Relaxed structures: Fm-3m Pd(111) on Cmc21 Si2N2O(100)

4 cells of Pd(111) on 1 of Si2N2O(100), with [1-21] along [001]; the film is strained by +1.6% and −0.4% in the plane and −0.4% along its normal. The learned potential PET-MAD placed the film on the substrate, for up to three pairs of terminations. DFT then relaxed up to 6 Å on each side of the interface, with the rest of the substrate held and the rest of the film rigid, and the same atoms of each slab alone.

The strained slab of Fm-3m Pd(111) alone (Pd24), relaxed in r2SCAN+rVV10:
24
Lattice="4.8488 0 0 0 5.4893 0 0 0 25.6" pbc="T T F"
Pd 4.665 1.338 7.241
Pd 2.238 2.708 7.239
Pd 4.661 4.082 7.238
Pd 2.24 5.455 7.241
Pd 1.403 1.334 9.485
Pd 3.825 2.706 9.482
Pd 1.4 4.079 9.48
Pd 3.827 5.451 9.483
Pd 2.992 1.33 11.694
Pd 0.566 2.702 11.693
Pd 2.99 4.074 11.692
Pd 0.567 5.446 11.694
Pd 4.584 1.325 13.906
Pd 2.16 2.698 13.906
Pd 4.584 4.07 13.906
Pd 2.16 5.442 13.906
Pd 1.343 1.323 16.12
Pd 3.768 2.695 16.12
Pd 1.343 4.067 16.12
Pd 3.768 5.44 16.12
Pd 2.953 1.325 18.362
Pd 0.528 2.697 18.362
Pd 2.953 4.07 18.362
Pd 0.528 5.442 18.362
